Relaxed structures from a DFT study of interstitial Si at the Si core of the basal 90° Shockley partial in SiC (P63mc)

They can include metastable forms and reference structures, such as a clean host or a free molecule. Learned potentials proposed many of the starting structures, and made any amorphous part.

The defect in the dipole's cell (C448Si449, charge -1, net moment 1 μB), relaxed in r2SCAN:
897
Lattice="19.5527 -20.1928 -1.5565 17.7566 20.1928 1.5522 0 0 12.3107" pbc="T T T"
Si 8.971 -2.386 -0.186
C 8.886 -5.503 -0.066
Si 26.569 -4.721 -0.064
C 26.458 -2.865 -0.106
C 17.608 -17.955 0.004
Si 19.39 -17.338 0.002
C 19.47 -15.445 -0.004
Si 15.964 -14.773 -0.001
Si 21.254 -14.825 -0.009
C 15.984 -12.886 -0.007
C 21.289 -12.925 -0.014
Si 14.217 -12.259 -0.009
Si 19.519 -12.287 -0.011
Si 24.855 -12.319 -0.024
C 14.208 -10.388 -0.013
C 19.52 -10.396 -0.013
C 24.861 -10.413 -0.022
Si 12.43 -9.783 -0.017
Si 17.742 -9.762 -0.012
Si 23.076 -9.773 -0.017
Si 28.431 -9.771 -0.026
C 12.409 -7.91 -0.022
C 17.714 -7.871 -0.013
C 23.055 -7.873 -0.017
C 28.436 -7.849 -0.027
Si 8.88 -7.352 -0.039
Si 14.168 -7.278 -0.014
Si 19.482 -7.244 -0.013
Si 24.835 -7.239 -0.02
Si 30.227 -7.212 -0.029
C 14.124 -5.402 -0.011
C 19.424 -5.356 -0.012
C 24.784 -5.352 -0.024
C 30.251 -5.304 -0.035
Si 10.64 -4.886 -0.021
Si 5.405 -4.814 -0.023
Si 15.868 -4.746 -0.009
Si 21.189 -4.717 -0.016
Si 32.069 -4.684 -0.011
C 10.649 -3.055 -0.01
C 5.489 -2.928 -0.019
C 15.767 -2.856 -0.001
C 21.068 -2.823 -0.016
C 32.147 -2.782 -0.002
Si 13.984 -2.252 0.002
Si 3.789 -2.24 0.014
Si 19.255 -2.202 -0.007
Si 24.633 -2.17 -0.026
Si 30.35 -2.096 0.014
C 13.781 -0.365 0.026
C 19.038 -0.317 0.002
C 24.32 -0.276 -0.02
C 36.021 -0.299 0.013
C 4.061 -0.348 0.077
C 30.773 -0.213 0.11
Si 5.936 0.24 0.125
Si 11.989 0.229 0.07
Si 32.56 0.372 0.056
Si 9.405 0.203 1.202
Si 27.201 -0.232 1.283
C 8.069 -3.028 1.362
C 8.971 2.093 1.413
C 20.251 -17.978 1.545
Si 16.767 -17.3 1.543
C 22.13 -15.468 1.533
C 16.833 -15.411 1.538
Si 23.927 -14.856 1.522
Si 18.604 -14.799 1.534
C 13.335 -12.86 1.531
C 18.634 -12.905 1.529
C 23.957 -12.947 1.519
Si 16.868 -12.269 1.53
Si 22.181 -12.303 1.525
C 11.55 -10.401 1.522
C 16.862 -10.389 1.527
C 22.186 -10.407 1.524
C 27.538 -10.421 1.513
Si 9.772 -9.803 1.516
Si 15.086 -9.767 1.527
Si 20.406 -9.767 1.526
Si 25.756 -9.771 1.518
C 9.762 -7.939 1.506
C 15.059 -7.886 1.524
C 20.38 -7.869 1.526
C 25.749 -7.859 1.518
Si 11.526 -7.321 1.522
Si 16.82 -7.254 1.527
Si 22.156 -7.24 1.523
Si 27.536 -7.207 1.514
C 6.253 -5.457 1.514
C 11.504 -5.461 1.527
C 16.765 -5.37 1.529
C 22.101 -5.346 1.523
C 27.521 -5.296 1.506
Si 8.025 -4.877 1.455
Si 13.237 -4.784 1.527
Si 18.519 -4.728 1.528
Si 23.878 -4.707 1.518
Si 29.361 -4.666 1.509
C 2.888 -2.873 1.544
C 13.162 -2.894 1.54
C 18.403 -2.835 1.533
C 23.761 -2.807 1.516
C 29.362 -2.784 1.491
Si 6.37 -2.36 1.527
Si 27.448 -2.37 1.451
Si 11.392 -2.31 1.524
Si 16.604 -2.216 1.54
Si 21.93 -2.189 1.524
C 21.69 -0.304 1.527
Si 19.892 0.322 1.534
Si 25.078 0.464 1.533
C 14.382 2.178 1.548
C 19.729 2.216 1.536
C 24.956 2.328 1.534
Si 5.189 2.793 1.546
Si 10.755 2.756 1.513
Si 16.155 2.821 1.543
Si 21.479 2.855 1.533
Si 26.726 2.894 1.547
C 5.255 4.692 1.535
C 10.691 4.658 1.527
C 16.069 4.712 1.538
C 21.401 4.743 1.535
C 26.692 4.794 1.542
Si 7.061 5.303 1.506
Si 12.472 5.316 1.535
Si 17.84 5.354 1.537
Si 23.156 5.392 1.534
Si 28.437 5.464 1.548
C 7.08 7.222 1.521
C 12.446 7.225 1.536
C 17.798 7.25 1.537
C 23.121 7.275 1.535
C 28.428 7.331 1.542
Si 10.657 7.852 1.532
Si 16.013 7.872 1.538
Si 21.344 7.882 1.536
Si 26.654 7.917 1.536
C 10.658 9.767 1.534
C 16.005 9.766 1.539
C 21.328 9.762 1.537
C 26.644 9.779 1.53
Si 14.226 10.407 1.539
Si 19.557 10.395 1.539
Si 24.867 10.382 1.533
C 14.245 12.314 1.542
C 19.569 12.286 1.542
C 24.863 12.25 1.531
Si 16.034 12.934 1.544
Si 21.344 12.897 1.539
C 16.088 14.828 1.55
C 21.386 14.779 1.542
Si 33.096 -2.16 1.562
C 11.153 -0.421 1.591
C 1.354 -0.317 1.562
C 16.385 -0.331 1.559
C 33.422 -0.268 1.57
Si 3.158 0.3 1.574
Si 14.567 0.285 1.582
Si 35.198 0.341 1.559
C 3.363 2.192 1.556
C 30.135 2.381 1.565
Si 31.905 2.939 1.564
C 31.952 4.82 1.554
Si 17.884 15.451 1.551
C 18 17.347 1.561
Si 16.247 17.998 1.566
Si 30.076 0.503 1.706
C 6.746 -0.525 1.76
C 28.605 -0.259 2.353
C 8.277 -0.528 2.472
Si 8.805 -2.358 2.905
Si 8.879 -7.338 3.041
C 8.874 -5.478 3.017
Si 10.613 -4.83 3.047
Si 24.643 -2.153 3.046
Si 30.225 -1.943 3.04
Si 7.946 2.716 2.971
C 7.959 4.638 3.024
C 17.606 -17.954 3.086
Si 19.388 -17.337 3.083
C 19.468 -15.444 3.075
Si 15.972 -14.762 3.076
Si 21.252 -14.824 3.071
C 15.989 -12.88 3.07
C 21.288 -12.924 3.066
Si 14.217 -12.264 3.071
Si 19.518 -12.286 3.069
Si 24.857 -12.32 3.055
C 14.209 -10.392 3.067
C 19.519 -10.396 3.067
C 24.863 -10.412 3.059
Si 12.432 -9.788 3.061
Si 17.742 -9.763 3.068
Si 23.079 -9.77 3.062
Si 28.431 -9.767 3.054
C 12.415 -7.92 3.056
C 17.714 -7.872 3.067
C 23.061 -7.865 3.062
C 28.436 -7.843 3.056
Si 14.169 -7.279 3.061
Si 19.482 -7.244 3.066
Si 24.843 -7.226 3.058
Si 30.225 -7.199 3.064
C 14.127 -5.403 3.062
C 19.424 -5.356 3.067
C 24.8 -5.33 3.058
C 30.243 -5.284 3.069
Si 5.405 -4.819 3.063
Si 15.868 -4.744 3.068
Si 21.19 -4.716 3.064
Si 26.586 -4.68 3.066
Si 32.058 -4.651 3.066
C 5.494 -2.942 3.073
C 10.572 -2.935 3.055
C 15.762 -2.852 3.075
C 21.071 -2.822 3.067
C 26.502 -2.786 3.058
C 32.114 -2.755 3.076
Si 3.783 -2.25 3.084
Si 13.974 -2.246 3.083
Si 19.258 -2.202 3.071
C 3.976 -0.352 3.117
C 13.694 -0.365 3.138
C 19.047 -0.317 3.073
C 24.307 -0.27 3.063
C 36.036 -0.298 3.105
Si 5.767 0.238 3.149
Si 0.523 0.322 3.11
Si 17.246 0.31 3.084
Si 22.517 0.341 3.07
Si 32.661 0.401 3.135
C 6.074 2.128 3.07
C 11.664 2.12 3.084
C 17.072 2.204 3.078
C 22.362 2.237 3.073
C 32.763 2.298 3.102
Si 2.5 2.829 3.1
Si 13.454 2.783 3.087
Si 18.829 2.84 3.074
Si 24.092 2.91 3.077
Si 29.318 3.035 3.109
C 13.379 4.681 3.077
C 18.743 4.728 3.074
C 24.041 4.787 3.077
C 29.32 4.885 3.091
Si 9.762 5.277 3.062
Si 15.159 5.336 3.078
Si 20.505 5.368 3.072
Si 25.798 5.429 3.07
Si 31.091 5.461 3.091
C 9.761 7.204 3.07
C 15.123 7.24 3.077
C 20.464 7.259 3.074
C 25.775 7.304 3.07
Si 7.98 7.856 3.064
Si 13.334 7.863 3.076
Si 18.684 7.877 3.075
Si 23.998 7.897 3.071
Si 29.315 7.929 3.08
C 13.331 9.768 3.077
C 18.671 9.764 3.077
C 23.984 9.767 3.072
Si 11.551 10.421 3.074
Si 16.896 10.401 3.078
Si 22.211 10.387 3.075
C 11.563 12.343 3.076
C 16.915 12.299 3.081
C 22.214 12.268 3.077
Si 18.695 12.918 3.081
Si 23.987 12.867 3.069
Si 13.358 12.963 3.081
C 18.749 14.808 3.087
C 13.399 14.861 3.086
Si 20.534 15.426 3.084
Si 15.209 15.475 3.09
C 15.32 17.371 3.101
Si 18.909 17.979 3.101
C 30.957 -0.15 3.189
Si 11.819 0.22 3.186
C 27.577 2.395 3.159
Si 28.017 0.649 3.712
Si 8.34 0.212 4.293
C 8.055 -3.008 4.495
C 8.8 2.079 4.502
C 20.246 -17.978 4.622
C 22.129 -15.467 4.608
C 16.821 -15.424 4.616
Si 23.926 -14.854 4.598
Si 18.597 -14.806 4.615
C 13.329 -12.872 4.609
C 18.63 -12.909 4.609
C 23.956 -12.946 4.595
Si 16.864 -12.273 4.611
Si 22.181 -12.301 4.603
C 11.55 -10.4 4.6
C 16.861 -10.391 4.608
C 22.188 -10.403 4.603
C 27.538 -10.419 4.59
Si 9.772 -9.804 4.591
Si 15.085 -9.768 4.606
Si 20.407 -9.764 4.605
Si 25.759 -9.765 4.596
C 9.762 -7.941 4.579
C 15.058 -7.885 4.603
C 20.384 -7.865 4.605
C 25.755 -7.846 4.597
Si 11.525 -7.319 4.586
Si 16.819 -7.253 4.605
Si 22.161 -7.233 4.602
Si 27.543 -7.193 4.598
C 6.254 -5.463 4.595
C 11.502 -5.455 4.58
C 16.763 -5.369 4.607
C 22.109 -5.338 4.603
C 27.531 -5.273 4.603
Si 8.017 -4.868 4.554
Si 13.243 -4.795 4.601
Si 18.518 -4.727 4.606
Si 23.886 -4.687 4.6
Si 29.33 -4.587 4.592
C 2.89 -2.867 4.625
C 13.176 -2.915 4.611
C 18.401 -2.835 4.608
C 23.78 -2.787 4.602
C 29.305 -2.606 4.613
Si 11.411 -2.363 4.625
Si 6.374 -2.301 4.609
Si 16.605 -2.216 4.614
Si 21.936 -2.182 4.606
Si 33.105 -2.157 4.601
Si 27.371 -2.071 4.592
C 16.398 -0.331 4.62
C 21.678 -0.3 4.607
Si 14.592 0.288 4.637
Si 19.885 0.323 4.613
Si 25.089 0.386 4.614
C 3.378 2.186 4.642
C 14.398 2.181 4.62
C 19.721 2.218 4.613
C 24.964 2.291 4.616
Si 10.686 2.684 4.597
Si 5.209 2.778 4.631
Si 16.162 2.825 4.617
Si 21.469 2.858 4.61
Si 26.671 3.013 4.633
Si 31.941 2.973 4.64
C 10.658 4.618 4.607
C 5.263 4.682 4.616
C 16.073 4.714 4.615
C 21.397 4.747 4.61
C 31.968 4.843 4.63
C 26.664 4.865 4.629
Si 7.068 5.29 4.586
Si 12.455 5.296 4.612
Si 17.843 5.356 4.613
Si 23.147 5.41 4.607
Si 28.433 5.469 4.63
C 7.083 7.214 4.599
C 12.438 7.215 4.613
C 17.8 7.251 4.614
C 23.117 7.288 4.609
C 28.429 7.334 4.623
Si 10.654 7.854 4.609
Si 16.014 7.872 4.615
Si 21.341 7.887 4.612
Si 26.652 7.918 4.611
C 10.657 9.769 4.611
C 16.005 9.767 4.616
C 21.326 9.765 4.614
C 26.642 9.779 4.606
Si 14.227 10.41 4.615
Si 19.555 10.396 4.616
Si 24.866 10.385 4.609
C 14.246 12.316 4.617
C 19.568 12.286 4.619
C 24.864 12.256 4.607
Si 16.034 12.935 4.62
Si 21.342 12.897 4.617
C 16.089 14.828 4.625
C 21.385 14.778 4.621
Si 17.885 15.452 4.627
C 18.004 17.349 4.638
Si 16.252 17.998 4.641
C 6.595 -0.405 4.69
C 1.37 -0.318 4.66
C 26.828 -0.252 4.735
C 33.437 -0.27 4.675
Si 3.186 0.295 4.677
Si 35.203 0.342 4.654
Si 30.082 0.595 4.652
C 30.2 2.457 4.651
C 11.022 -0.534 4.835
C 9.481 -0.555 5.513
Si 8.971 -2.386 5.97
Si 21.251 -14.827 6.148
C 15.975 -12.898 6.147
C 21.287 -12.925 6.143
Si 14.21 -12.268 6.148
Si 19.516 -12.288 6.146
Si 24.855 -12.317 6.132
C 14.205 -10.394 6.143
C 19.52 -10.397 6.144
C 24.863 -10.409 6.135
Si 12.429 -9.783 6.139
Si 17.742 -9.763 6.145
Si 23.082 -9.764 6.139
Si 28.433 -9.769 6.129
C 12.408 -7.91 6.134
C 17.714 -7.871 6.144
C 23.068 -7.856 6.14
C 28.441 -7.847 6.131
Si 8.879 -7.352 6.116
Si 14.167 -7.278 6.141
Si 19.483 -7.243 6.143
Si 24.852 -7.211 6.136
Si 30.229 -7.202 6.126
C 8.886 -5.503 6.09
C 14.123 -5.401 6.144
C 19.423 -5.355 6.144
C 24.818 -5.305 6.138
C 30.254 -5.285 6.121
Si 10.64 -4.886 6.134
Si 5.405 -4.814 6.133
Si 15.868 -4.746 6.146
Si 21.188 -4.714 6.141
Si 32.075 -4.679 6.137
Si 26.609 -4.633 6.148
C 10.649 -3.055 6.145
C 5.489 -2.928 6.137
C 21.063 -2.821 6.14
C 32.164 -2.778 6.144
Si 19.252 -2.2 6.147
Si 30.382 -2.09 6.132
C 11.691 2.121 6.14
C 22.347 2.242 6.147
Si 7.957 2.72 6.09
Si 24.066 2.935 6.136
C 7.963 4.641 6.124
C 24.029 4.809 6.141
Si 9.763 5.281 6.141
C 9.762 7.207 6.147
Si 7.98 7.857 6.141
C 23.98 9.774 6.149
Si 23.987 12.865 6.149
C 17.595 -17.961 6.164
Si 19.383 -17.342 6.16
C 19.465 -15.449 6.153
Si 15.948 -14.789 6.152
C 15.767 -2.855 6.153
C 26.547 -2.708 6.173
Si 13.984 -2.252 6.156
Si 3.789 -2.24 6.17
Si 24.638 -2.127 6.159
C 13.782 -0.365 6.181
C 4.061 -0.348 6.235
C 19.031 -0.315 6.152
C 24.271 -0.263 6.16
C 36.027 -0.3 6.194
C 30.758 -0.21 6.197
Si 11.99 0.229 6.225
Si 0.511 0.322 6.191
Si 17.23 0.31 6.164
Si 22.504 0.342 6.155
Si 32.556 0.376 6.181
C 6.106 2.137 6.186
C 17.066 2.204 6.159
C 32.733 2.271 6.18
C 27.527 2.399 6.17
Si 2.496 2.831 6.176
Si 13.467 2.795 6.15
Si 18.825 2.84 6.154
Si 34.506 2.876 6.177
Si 29.29 2.987 6.175
C 13.384 4.688 6.152
C 18.742 4.729 6.152
C 29.303 4.854 6.173
Si 15.163 5.339 6.152
Si 20.504 5.37 6.151
Si 31.077 5.444 6.166
Si 25.778 5.467 6.153
C 15.125 7.241 6.153
C 20.464 7.261 6.152
C 25.767 7.329 6.153
Si 13.335 7.862 6.151
Si 18.684 7.878 6.153
Si 23.991 7.907 6.15
Si 29.314 7.931 6.16
C 13.332 9.767 6.152
C 18.67 9.765 6.155
Si 11.553 10.417 6.15
Si 16.896 10.402 6.156
Si 22.208 10.391 6.153
C 11.569 12.334 6.151
C 16.914 12.3 6.159
C 22.213 12.27 6.155
Si 18.695 12.92 6.159
Si 13.36 12.962 6.154
C 18.749 14.809 6.164
C 13.404 14.862 6.156
Si 20.534 15.429 6.163
Si 15.213 15.475 6.163
C 15.326 17.37 6.173
Si 18.911 17.98 6.182
Si 5.936 0.24 6.281
Si 27.218 0.568 6.338
Si 9.405 0.203 7.357
C 8.07 -3.028 7.517
Si 8.025 -4.877 7.611
C 8.971 2.093 7.568
C 20.245 -17.981 7.701
C 22.128 -15.47 7.688
C 16.815 -15.428 7.691
Si 23.926 -14.856 7.677
Si 18.592 -14.808 7.688
C 13.328 -12.878 7.686
C 18.627 -12.912 7.684
C 23.956 -12.947 7.673
Si 16.861 -12.277 7.684
Si 22.181 -12.301 7.679
C 11.55 -10.401 7.679
C 16.86 -10.394 7.681
C 22.189 -10.402 7.678
C 27.538 -10.421 7.667
Si 9.772 -9.804 7.673
Si 15.085 -9.77 7.681
Si 20.407 -9.765 7.681
Si 25.759 -9.765 7.672
C 9.762 -7.939 7.663
C 15.059 -7.888 7.679
C 20.384 -7.867 7.681
C 25.757 -7.846 7.673
Si 11.526 -7.321 7.678
Si 16.819 -7.254 7.682
Si 22.16 -7.234 7.678
Si 27.547 -7.201 7.669
C 6.253 -5.457 7.669
C 11.504 -5.461 7.682
C 16.763 -5.369 7.684
C 22.104 -5.341 7.678
C 27.551 -5.286 7.666
Si 13.236 -4.784 7.683
Si 18.517 -4.727 7.683
Si 23.879 -4.689 7.673
Si 29.378 -4.656 7.674
C 2.887 -2.873 7.7
C 13.163 -2.894 7.695
C 18.399 -2.834 7.687
C 23.749 -2.8 7.669
C 29.448 -2.757 7.683
Si 6.37 -2.36 7.682
Si 11.392 -2.31 7.68
Si 16.602 -2.215 7.695
Si 21.92 -2.18 7.678
Si 33.103 -2.166 7.699
Si 27.644 -2.119 7.657
C 11.154 -0.42 7.746
C 1.357 -0.319 7.724
C 16.384 -0.33 7.714
C 21.653 -0.299 7.68
C 28.194 -0.259 7.651
C 33.354 -0.272 7.737
Si 3.16 0.299 7.733
Si 14.567 0.286 7.737
Si 19.875 0.325 7.689
Si 35.164 0.339 7.725
Si 29.928 0.411 7.724
Si 25.114 0.55 7.672
C 3.364 2.191 7.714
C 14.382 2.179 7.703
C 19.72 2.219 7.692
C 30.097 2.3 7.71
C 24.912 2.409 7.684
Si 5.189 2.793 7.703
Si 10.755 2.757 7.669
Si 16.155 2.822 7.698
Si 21.468 2.861 7.689
Si 31.872 2.903 7.711
Si 26.653 3.045 7.687
C 5.256 4.692 7.691
C 10.692 4.658 7.683
C 16.07 4.713 7.693
C 21.396 4.748 7.69
C 31.93 4.79 7.706
C 26.663 4.887 7.694
Si 7.061 5.303 7.662
Si 12.473 5.316 7.691
Si 17.841 5.355 7.692
Si 23.146 5.405 7.69
Si 28.433 5.473 7.704
C 7.08 7.222 7.677
C 12.446 7.226 7.691
C 17.799 7.251 7.693
C 23.117 7.286 7.691
C 28.429 7.337 7.699
Si 10.657 7.853 7.687
Si 16.014 7.872 7.693
Si 21.341 7.886 7.691
Si 26.651 7.926 7.692
C 10.659 9.768 7.689
C 16.005 9.767 7.694
C 21.326 9.765 7.692
C 26.643 9.785 7.686
Si 14.226 10.408 7.692
Si 19.555 10.396 7.694
Si 24.865 10.385 7.688
C 14.245 12.316 7.694
C 19.568 12.287 7.697
C 24.862 12.252 7.686
Si 16.034 12.935 7.698
Si 21.343 12.898 7.695
C 16.088 14.829 7.703
C 21.386 14.78 7.698
Si 17.884 15.452 7.705
C 18 17.347 7.717
Si 16.247 17.998 7.717
C 6.747 -0.525 7.916
C 8.278 -0.528 8.627
Si 27.172 0.561 8.932
C 26.543 -2.722 9.131
Si 8.806 -2.358 9.06
Si 7.946 2.716 9.127
C 17.587 -17.959 9.237
Si 19.377 -17.341 9.235
C 19.462 -15.448 9.228
Si 15.962 -14.774 9.231
Si 21.249 -14.826 9.224
C 15.984 -12.889 9.225
C 21.285 -12.925 9.218
Si 14.215 -12.267 9.223
Si 19.515 -12.289 9.222
Si 24.857 -12.32 9.209
C 14.208 -10.395 9.219
C 19.519 -10.398 9.219
C 24.864 -10.412 9.21
Si 12.432 -9.789 9.217
Si 17.741 -9.764 9.22
Si 23.082 -9.766 9.216
Si 28.433 -9.773 9.206
C 12.415 -7.921 9.212
C 17.713 -7.873 9.22
C 23.067 -7.858 9.216
C 28.442 -7.854 9.205
Si 8.879 -7.339 9.197
Si 14.169 -7.279 9.216
Si 19.482 -7.244 9.219
Si 24.851 -7.215 9.212
Si 30.229 -7.209 9.219
C 8.874 -5.479 9.173
C 14.126 -5.403 9.217
C 19.422 -5.356 9.22
C 24.815 -5.309 9.207
C 30.253 -5.291 9.228
Si 5.405 -4.82 9.219
Si 10.614 -4.83 9.203
Si 15.867 -4.744 9.223
Si 21.186 -4.715 9.217
Si 32.072 -4.684 9.227
Si 26.607 -4.646 9.181
C 5.495 -2.942 9.229
C 10.572 -2.935 9.21
C 15.762 -2.852 9.231
C 21.061 -2.822 9.218
C 32.156 -2.781 9.244
Si 3.783 -2.25 9.239
Si 13.974 -2.246 9.239
Si 19.252 -2.201 9.226
Si 24.627 -2.129 9.18
C 19.039 -0.315 9.233
C 24.25 -0.265 9.182
Si 17.243 0.311 9.242
Si 22.493 0.341 9.209
C 6.076 2.127 9.225
C 11.664 2.12 9.24
C 17.07 2.205 9.236
C 22.346 2.241 9.229
C 27.522 2.38 9.204
Si 13.455 2.783 9.242
Si 18.827 2.841 9.232
Si 24.066 2.932 9.235
Si 34.494 2.873 9.248
Si 29.283 2.964 9.243
C 7.959 4.638 9.179
C 13.38 4.681 9.232
C 18.743 4.729 9.231
C 24.028 4.806 9.239
C 29.302 4.836 9.24
Si 9.763 5.277 9.216
Si 15.16 5.336 9.233
Si 20.505 5.37 9.231
Si 31.073 5.436 9.245
Si 25.777 5.465 9.233
C 9.761 7.204 9.225
C 15.123 7.239 9.232
C 20.464 7.26 9.231
C 25.766 7.327 9.231
Si 7.979 7.856 9.218
Si 13.335 7.862 9.231
Si 18.684 7.878 9.232
Si 23.991 7.907 9.231
Si 29.314 7.929 9.236
C 13.332 9.769 9.232
C 18.67 9.765 9.233
C 23.98 9.773 9.229
Si 11.552 10.42 9.228
Si 16.896 10.402 9.233
Si 22.208 10.391 9.231
C 11.566 12.343 9.229
C 16.914 12.3 9.236
C 22.213 12.271 9.232
Si 18.695 12.919 9.237
Si 23.986 12.868 9.226
Si 13.361 12.959 9.234
C 18.749 14.808 9.242
C 13.403 14.86 9.239
Si 20.534 15.426 9.24
Si 15.213 15.474 9.243
Si 30.366 -2.103 9.252
C 3.979 -0.353 9.273
C 13.694 -0.364 9.294
C 36.014 -0.3 9.26
C 30.678 -0.212 9.311
Si 5.769 0.237 9.305
Si 11.819 0.22 9.341
Si 0.513 0.32 9.266
Si 32.51 0.376 9.276
C 32.716 2.266 9.252
Si 2.497 2.827 9.255
C 15.32 17.373 9.255
Si 18.908 17.979 9.257
Si 8.341 0.212 10.449
C 26.816 -0.271 10.514
C 23.956 -12.946 10.748
C 27.538 -10.422 10.744
Si 9.773 -9.805 10.748
Si 25.757 -9.77 10.749
C 9.763 -7.942 10.735
C 25.752 -7.854 10.75
Si 11.525 -7.319 10.742
Si 27.543 -7.21 10.738
C 11.502 -5.455 10.735
C 27.531 -5.3 10.723
Si 8.017 -4.868 10.709
Si 23.881 -4.694 10.746
C 8.056 -3.008 10.65
C 23.766 -2.793 10.736
Si 27.339 -2.102 10.712
Si 25.078 0.374 10.72
C 8.8 2.079 10.658
Si 26.673 3.006 10.742
Si 7.068 5.289 10.741
C 20.244 -17.978 10.772
C 22.128 -15.467 10.761
C 16.821 -15.423 10.771
Si 23.925 -14.855 10.751
Si 18.597 -14.805 10.768
C 13.335 -12.865 10.765
C 18.63 -12.909 10.763
Si 16.865 -12.273 10.763
Si 22.181 -12.302 10.755
C 11.55 -10.403 10.756
C 16.861 -10.391 10.76
C 22.187 -10.406 10.753
Si 15.085 -9.767 10.758
Si 20.406 -9.766 10.757
C 15.058 -7.885 10.757
C 20.382 -7.867 10.757
Si 16.819 -7.254 10.759
Si 22.158 -7.237 10.755
C 6.254 -5.463 10.751
C 16.763 -5.37 10.761
C 22.104 -5.342 10.753
Si 13.243 -4.795 10.757
Si 18.517 -4.728 10.761
Si 29.324 -4.616 10.757
C 2.889 -2.867 10.78
C 13.177 -2.916 10.767
C 18.4 -2.836 10.765
C 29.311 -2.629 10.762
Si 11.411 -2.363 10.78
Si 6.375 -2.301 10.765
Si 16.605 -2.216 10.77
Si 21.929 -2.183 10.751
Si 33.108 -2.167 10.785
C 6.597 -0.405 10.846
C 1.37 -0.319 10.81
C 16.398 -0.331 10.779
C 21.675 -0.301 10.762
C 33.358 -0.272 10.803
Si 3.186 0.295 10.83
Si 14.592 0.288 10.795
Si 19.883 0.323 10.772
Si 35.162 0.341 10.794
C 3.378 2.185 10.796
C 14.398 2.181 10.776
C 19.722 2.218 10.772
C 24.966 2.283 10.754
C 30.168 2.404 10.789
Si 10.686 2.684 10.752
Si 5.209 2.778 10.785
Si 16.162 2.825 10.774
Si 21.47 2.857 10.769
Si 31.914 2.948 10.792
C 10.659 4.618 10.762
C 5.263 4.682 10.77
C 16.074 4.714 10.771
C 21.398 4.746 10.771
C 31.954 4.822 10.785
C 26.663 4.859 10.758
Si 12.456 5.296 10.768
Si 17.843 5.356 10.77
Si 23.148 5.408 10.774
Si 28.434 5.46 10.777
C 7.083 7.214 10.754
C 12.439 7.214 10.768
C 17.8 7.251 10.77
C 23.117 7.286 10.772
C 28.43 7.328 10.772
Si 10.655 7.851 10.764
Si 16.015 7.872 10.77
Si 21.341 7.886 10.771
Si 26.652 7.915 10.772
C 10.659 9.765 10.765
C 16.006 9.767 10.772
C 21.326 9.765 10.77
C 26.643 9.777 10.765
Si 14.228 10.408 10.77
Si 19.555 10.396 10.772
Si 24.867 10.384 10.766
C 14.247 12.315 10.772
C 19.567 12.286 10.775
C 24.864 12.255 10.763
Si 16.035 12.935 10.776
Si 21.342 12.897 10.773
C 16.089 14.829 10.781
C 21.385 14.777 10.777
Si 17.885 15.452 10.783
C 18 17.35 10.795
Si 16.247 17.998 10.798
Si 30 0.549 10.904
C 11.022 -0.534 10.991
C 9.482 -0.555 11.668
Si 27.863 0.624 11.698
C 27.575 2.416 12.235
Si 7.957 2.72 12.245
Si 0.507 0.322 12.334
Si 17.233 0.31 12.322
Si 22.523 0.337 12.294
C 6.106 2.137 12.341
C 11.69 2.121 12.295
C 17.067 2.203 12.316
C 22.365 2.235 12.303
C 32.729 2.272 12.336
Si 2.495 2.831 12.328
Si 13.467 2.795 12.306
Si 18.827 2.839 12.311
Si 24.095 2.906 12.298
Si 34.503 2.877 12.332
Si 29.317 3.023 12.322
C 7.963 4.641 12.278
C 13.384 4.688 12.307
C 18.742 4.727 12.31
C 24.043 4.784 12.304
C 29.32 4.875 12.322
Si 9.763 5.28 12.296
Si 15.162 5.339 12.308
Si 20.504 5.368 12.309
Si 25.799 5.424 12.318
Si 31.088 5.456 12.324
C 9.762 7.206 12.302
C 15.125 7.24 12.308
C 20.463 7.259 12.309
C 25.776 7.3 12.313
Si 7.98 7.856 12.296
Si 13.336 7.861 12.306
Si 18.684 7.877 12.31
Si 23.999 7.896 12.309
Si 29.315 7.926 12.313
C 13.333 9.765 12.308
C 18.67 9.764 12.311
C 23.984 9.766 12.306
Si 11.554 10.412 12.305
Si 16.896 10.401 12.311
Si 22.211 10.386 12.308
C 11.57 12.327 12.306
C 16.914 12.3 12.315
C 22.215 12.267 12.31
Si 18.695 12.919 12.315
Si 23.988 12.864 12.304
Si 13.362 12.954 12.313
C 18.749 14.809 12.32
C 13.407 14.854 12.318
Si 20.534 15.429 12.319
Si 15.214 15.472 12.323
C 15.323 17.371 12.334
Si 18.91 17.979 12.337
